Relaxed structures: Fd-3m LaPt2(110) on F-43m BP(110)

1 cell of LaPt2(110) on 3 of BP(110), with [1-10] along [1-1-2]; the film is strained by +0.5% and +0.5% in the plane and −0.3% along its normal. The learned potential PET-MAD placed the film on the substrate, for up to three pairs of terminations. DFT then relaxed up to 6 Å on each side of the interface, with the rest of the substrate held and the rest of the film rigid, and the same atoms of each slab alone.

The interface (42 B, 10 La, 42 P and 20 Pt atoms), relaxed in r2SCAN+rVV10:
114
Lattice="3.201 4.527 0 -6.4021 4.527 0 0 0 48" pbc="T T F"
P 0 1.087 6.552
P -3.201 5.614 6.552
P 0 5.614 6.552
B -1.599 2.029 7.022
B -4.801 6.556 7.022
B -1.599 6.556 7.022
B 0 0.004 8.27
P -4.801 3.427 8.293
P -1.6 3.427 8.293
P 1.601 3.427 8.293
B -3.201 4.531 8.27
B 0 4.531 8.27
P 0.001 1.128 9.89
B -1.599 2.262 9.903
P -3.2 5.655 9.89
P 0.001 5.655 9.89
B -4.801 6.789 9.903
B -1.6 6.789 9.903
B 0 0 11.497
P -4.802 3.395 11.497
P -1.601 3.395 11.497
P 1.601 3.395 11.497
B -3.201 4.527 11.497
B 0 4.527 11.497
P 0 1.132 13.097
B -1.6 2.264 13.097
B 1.6 2.263 13.097
P -3.201 5.659 13.097
P 0 5.659 13.097
B -1.601 6.79 13.097
B 0 0 14.698
P -4.802 3.395 14.698
P -1.601 3.395 14.698
P 1.601 3.395 14.698
B -3.201 4.527 14.698
B 0 4.527 14.698
P 0 1.132 16.298
B -1.6 2.264 16.298
B 1.6 2.263 16.298
P -3.201 5.659 16.298
P 0 5.659 16.298
B -1.601 6.79 16.298
B 0 0 17.899
P -4.802 3.395 17.899
P -1.601 3.395 17.899
P 1.601 3.395 17.899
B -3.201 4.527 17.899
B 0 4.527 17.899
P 0 1.132 19.499
B -1.6 2.264 19.499
B 1.6 2.263 19.499
P -3.201 5.659 19.499
P 0 5.659 19.499
B -1.601 6.79 19.499
B 0 0 21.1
P -4.802 3.395 21.1
P -1.601 3.395 21.1
P 1.601 3.395 21.1
B -3.201 4.527 21.1
B 0 4.527 21.1
P 0.004 1.129 22.7
B -1.596 2.26 22.691
P -3.199 5.659 22.711
P 0.004 5.659 22.698
B -4.799 6.79 22.705
B -1.596 6.789 22.704
P -4.796 3.393 24.309
P -1.601 3.397 24.286
P 1.615 3.383 24.325
B -3.195 4.526 24.315
B 0.005 4.514 24.29
B -3.19 9.044 24.293
B -1.584 2.236 25.841
P 0.006 1.126 25.886
P -0.012 5.693 25.902
B -4.79 6.743 25.917
B -1.61 6.824 25.931
P -3.172 5.617 25.964
B 0.033 4.306 27.184
B -0.069 0.07 27.488
P -1.545 3.254 27.529
P 1.643 3.371 27.566
B -3.092 4.547 27.633
P -1.68 7.94 27.59
Pt -0.84 1.516 29.081
Pt -2.685 6.158 29.122
La 0.056 4.319 30.082
La -3.412 3.317 30.185
Pt -4.903 6.077 30.632
Pt -3.327 8.406 30.593
Pt -0.965 1.728 31.797
Pt -2.46 6.129 31.835
La 1.45 3.381 33.129
La -4.882 4.435 33.145
Pt -1.717 3.904 33.194
Pt -0.104 6.152 33.17
Pt -0.905 1.64 34.53
Pt -2.503 6.162 34.534
La -3.3 3.333 35.908
La -0.102 4.469 35.906
Pt -4.906 6.165 35.907
Pt -3.299 8.43 35.904
Pt -0.927 1.654 37.284
Pt -2.48 6.149 37.28
La 1.47 3.361 38.535
La -4.867 4.448 38.535
Pt -1.703 3.904 38.686
Pt -0.102 6.166 38.688
Pt -1.133 1.806 40.327
Pt -2.281 6.01 40.316
Pt -4.906 6.165 40.968
Pt -3.305 8.433 40.965
La 0.052 4.369 41.449
La -3.474 3.466 41.464

The strained slab of Fd-3m LaPt2(110) alone (10 La and 20 Pt atoms), relaxed in r2SCAN+rVV10:
30
Lattice="3.201 4.527 0 -6.4021 4.527 0 0 0 25.6" pbc="T T F"
La 0.439 4.063 6.519
Pt -0.813 1.553 6.807
Pt -1.926 5.736 6.986
La -3.087 3.162 7.883
Pt -4.771 6.057 8.142
Pt -3.176 8.311 8.142
Pt -0.833 1.566 9.453
Pt -2.439 6.098 9.514
La 1.386 3.393 10.522
Pt -1.678 3.851 10.84
La -4.851 4.408 10.764
Pt -0.068 6.128 10.841
Pt -0.867 1.591 12.153
Pt -2.465 6.114 12.157
La -3.261 3.285 13.531
La -0.063 4.42 13.53
Pt -4.867 6.117 13.53
Pt -3.26 8.381 13.527
Pt -0.888 1.605 14.907
Pt -2.441 6.1 14.903
La 1.509 3.313 16.158
La -4.828 4.399 16.158
Pt -1.664 3.856 16.309
Pt -0.063 6.117 16.311
Pt -1.094 1.757 17.95
Pt -2.243 5.961 17.939
Pt -4.867 6.116 18.591
Pt -3.267 8.384 18.588
La -3.436 3.417 19.087
La 0.091 4.321 19.072

The interface (42 B, 10 La, 42 P and 20 Pt atoms), relaxed in r2SCAN+rVV10:
114
Lattice="3.201 4.527 0 -6.4021 4.527 0 0 0 50.4" pbc="T T F"
P 0 1.087 7.66
P -3.201 5.614 7.66
P 0 5.614 7.66
B -1.599 2.029 8.131
B -4.801 6.556 8.131
B -1.599 6.556 8.131
B 0 0.004 9.379
P -4.801 3.427 9.402
P -1.6 3.427 9.402
P 1.601 3.427 9.402
B -3.201 4.531 9.379
B 0 4.531 9.379
P 0.001 1.128 10.999
B -1.599 2.262 11.012
P -3.2 5.655 10.999
P 0.001 5.655 10.999
B -4.801 6.789 11.012
B -1.6 6.789 11.012
B 0 0 12.606
P -4.802 3.395 12.606
P -1.601 3.395 12.606
P 1.601 3.395 12.606
B -3.201 4.527 12.606
B 0 4.527 12.606
P 0 1.132 14.206
B -1.6 2.264 14.206
B 1.6 2.263 14.206
P -3.201 5.659 14.206
P 0 5.659 14.206
B -1.601 6.79 14.206
B 0 0 15.807
P -4.802 3.395 15.807
P -1.601 3.395 15.807
P 1.601 3.395 15.807
B -3.201 4.527 15.807
B 0 4.527 15.807
P 0 1.132 17.407
B -1.6 2.264 17.407
B 1.6 2.263 17.407
P -3.201 5.659 17.407
P 0 5.659 17.407
B -1.601 6.79 17.407
B 0 0 19.008
P -4.802 3.395 19.008
P -1.601 3.395 19.008
P 1.601 3.395 19.008
B -3.201 4.527 19.008
B 0 4.527 19.008
P 0 1.132 20.608
B -1.6 2.264 20.608
B 1.6 2.263 20.608
P -3.201 5.659 20.608
P 0 5.659 20.608
B -1.601 6.79 20.608
B 0 0 22.209
P -4.802 3.395 22.209
P -1.601 3.395 22.209
P 1.601 3.395 22.209
B -3.201 4.527 22.209
B 0 4.527 22.209
P -0.002 1.133 23.806
B -1.604 2.26 23.8
B 1.596 2.267 23.812
P -3.208 5.66 23.816
P -0.001 5.652 23.826
B -1.602 6.783 23.806
P -1.619 3.388 25.399
P 1.607 3.395 25.427
B -6.399 4.525 25.4
B -3.208 4.513 25.406
B -0.017 4.516 25.446
P -1.614 7.914 25.405
B -1.616 2.232 26.95
P -0.01 1.165 26.973
B -4.784 6.747 27.008
B -1.64 6.796 27.011
P -3.191 5.598 27.059
P -0.03 5.674 27.075
P 1.639 3.47 28.54
B -0.084 0.187 28.625
P -1.552 3.234 28.611
B -3.16 4.338 28.568
B -0.029 4.41 28.566
P -1.741 8.008 28.598
Pt -0.765 1.629 30.308
La -4.173 5.772 30.604
Pt 0.763 3.986 30.701
La -0.545 6.647 30.723
Pt -1.602 3.843 32.034
Pt -3.205 8.593 32.018
Pt -4.009 3.925 33.345
Pt -2.433 6.206 33.275
La 0.757 2.244 33.35
La 0.831 5.583 33.401
Pt -1.66 3.983 34.759
Pt -3.18 8.413 34.752
Pt -0.813 1.673 36.075
Pt 0.781 3.935 36.077
La -4.015 5.63 36.078
La -0.817 6.766 36.077
Pt -1.618 3.932 37.455
Pt -3.221 8.464 37.451
Pt -4.019 3.933 38.805
Pt -2.42 6.2 38.8
La 0.847 2.194 38.868
La 0.715 5.682 38.873
Pt -1.643 3.954 40.124
Pt -3.199 8.445 40.124
Pt -0.823 1.675 41.422
Pt 0.779 3.935 41.426
La -4.213 5.769 42.191
La -0.638 6.637 42.19
Pt -1.807 4.067 42.715
Pt -3.05 8.344 42.713

The strained slab of Fd-3m LaPt2(110) alone (10 La and 20 Pt atoms), relaxed in r2SCAN+rVV10:
30
Lattice="3.201 4.527 0 -6.4021 4.527 0 0 0 25.6" pbc="T T F"
La -4.249 5.734 6.791
La -0.677 6.603 6.796
Pt -0.862 1.639 7.208
Pt 0.739 3.901 7.208
Pt -1.854 4.039 7.923
Pt -3.07 8.294 7.923
Pt -4.062 3.901 9.49
Pt -2.463 6.165 9.489
La 0.762 2.189 9.654
La 0.72 5.614 9.654
Pt -1.688 3.921 10.89
Pt -3.238 8.411 10.889
Pt -0.857 1.64 12.257
Pt 0.737 3.903 12.259
La -4.059 5.598 12.261
La -0.861 6.733 12.259
Pt -1.662 3.9 13.637
Pt -3.265 8.431 13.633
Pt -4.063 3.9 14.987
Pt -2.464 6.168 14.982
La 0.803 2.161 15.05
La 0.671 5.649 15.055
Pt -1.688 3.921 16.306
Pt -3.243 8.412 16.306
Pt -0.868 1.643 17.604
Pt 0.735 3.902 17.608
La -4.257 5.737 18.373
La -0.683 6.604 18.372
Pt -1.851 4.034 18.898
Pt -3.094 8.311 18.895

The interface (42 B, 10 La, 42 P and 20 Pt atoms), relaxed in r2SCAN+rVV10:
114
Lattice="3.201 4.527 0 -6.4021 4.527 0 0 0 50.4" pbc="T T F"
P 0 1.087 7.26
P -3.201 5.614 7.26
P 0 5.614 7.26
B -1.599 2.029 7.731
B -4.801 6.556 7.731
B -1.599 6.556 7.731
B 0 0.004 8.978
P -4.801 3.427 9.001
P -1.6 3.427 9.001
P 1.601 3.427 9.001
B -3.201 4.531 8.978
B 0 4.531 8.978
P 0.001 1.128 10.598
B -1.599 2.262 10.611
P -3.2 5.655 10.598
P 0.001 5.655 10.598
B -4.801 6.789 10.611
B -1.6 6.789 10.611
B 0 0 12.205
P -4.802 3.395 12.205
P -1.601 3.395 12.205
P 1.601 3.395 12.205
B -3.201 4.527 12.205
B 0 4.527 12.205
P 0 1.132 13.806
B -1.6 2.264 13.806
B 1.6 2.263 13.806
P -3.201 5.659 13.806
P 0 5.659 13.806
B -1.601 6.79 13.806
B 0 0 15.406
P -4.802 3.395 15.406
P -1.601 3.395 15.406
P 1.601 3.395 15.406
B -3.201 4.527 15.406
B 0 4.527 15.406
P 0 1.132 17.006
B -1.6 2.264 17.006
B 1.6 2.263 17.006
P -3.201 5.659 17.006
P 0 5.659 17.006
B -1.601 6.79 17.006
B 0 0 18.607
P -4.802 3.395 18.607
P -1.601 3.395 18.607
P 1.601 3.395 18.607
B -3.201 4.527 18.607
B 0 4.527 18.607
P 0 1.132 20.207
B -1.6 2.264 20.207
B 1.6 2.263 20.207
P -3.201 5.659 20.207
P 0 5.659 20.207
B -1.601 6.79 20.207
B 0 0 21.808
P -4.802 3.395 21.808
P -1.601 3.395 21.808
P 1.601 3.395 21.808
B -3.201 4.527 21.808
B 0 4.527 21.808
P 0.003 1.134 23.413
B -1.597 2.264 23.412
P -3.198 5.654 23.412
P 0.005 5.657 23.41
B -4.796 6.79 23.414
B -1.598 6.785 23.401
P -1.593 3.389 25.023
P 1.608 3.392 25.029
B -3.197 4.516 25.008
B 0.007 4.524 25.01
P -1.594 7.912 25.001
B -3.189 9.041 25.007
P 0.012 1.154 26.625
B -1.59 2.248 26.623
P -3.194 5.624 26.628
P 0.01 5.667 26.623
B -4.777 6.77 26.622
B -1.594 6.77 26.577
B -3.201 8.852 27.958
B 0.008 4.476 28.091
P -1.569 3.366 28.248
B -3.123 4.539 28.247
P 1.602 3.375 28.3
P -1.629 7.835 28.25
Pt -2.637 6.012 29.769
La -3.26 2.991 30.735
La 0.112 3.949 30.803
Pt -4.796 5.734 31.298
Pt -3.25 8.12 31.346
Pt -0.879 1.432 32.291
Pt -2.3 5.769 32.424
La 1.579 3.013 33.776
Pt -1.586 3.558 33.797
La -4.722 4.063 33.758
Pt 0.036 5.804 33.768
Pt -0.761 1.275 35.101
Pt -2.339 5.813 35.16
La -3.157 2.989 36.498
La 0.041 4.124 36.496
Pt -4.763 5.821 36.496
Pt -3.156 8.085 36.494
Pt -0.76 1.291 37.874
Pt -2.363 5.823 37.87
La 1.563 3.047 39.202
La -4.742 4.113 39.177
Pt -1.553 3.548 39.253
Pt 0.055 5.814 39.26
Pt -2.341 5.806 40.536
Pt -1.02 1.485 40.962
Pt -4.809 5.837 41.674
Pt -3.195 8.129 41.667
La -3.363 3.14 42.287
La 0.23 3.995 42.27
Pt -2.045 5.604 43.114

The strained slab of Fd-3m LaPt2(110) alone (10 La and 20 Pt atoms), relaxed in r2SCAN+rVV10:
30
Lattice="3.201 4.527 0 -6.4021 4.527 0 0 0 26.88" pbc="T T F"
Pt -2.049 5.587 6.845
La -3.365 3.121 7.732
La 0.159 4.024 7.811
Pt -4.804 5.819 8.235
Pt -3.186 8.103 8.235
Pt -0.987 1.436 9.003
Pt -2.375 5.812 9.437
La 1.605 2.998 10.74
Pt -1.558 3.529 10.66
La -4.733 4.084 10.736
Pt 0.051 5.802 10.66
Pt -0.72 1.247 11.983
Pt -2.305 5.761 12.106
La -3.136 2.955 13.424
La 0.062 4.091 13.423
Pt -4.742 5.787 13.423
Pt -3.135 8.052 13.421
Pt -0.739 1.257 14.801
Pt -2.342 5.789 14.797
La 1.584 3.014 16.129
La -4.722 4.079 16.104
Pt -1.532 3.515 16.18
Pt 0.075 5.78 16.187
Pt -2.321 5.772 17.463
Pt -1 1.452 17.889
Pt -4.789 5.803 18.601
Pt -3.174 8.096 18.594
La -3.343 3.106 19.214
La 0.25 3.961 19.196
Pt -2.024 5.571 20.041
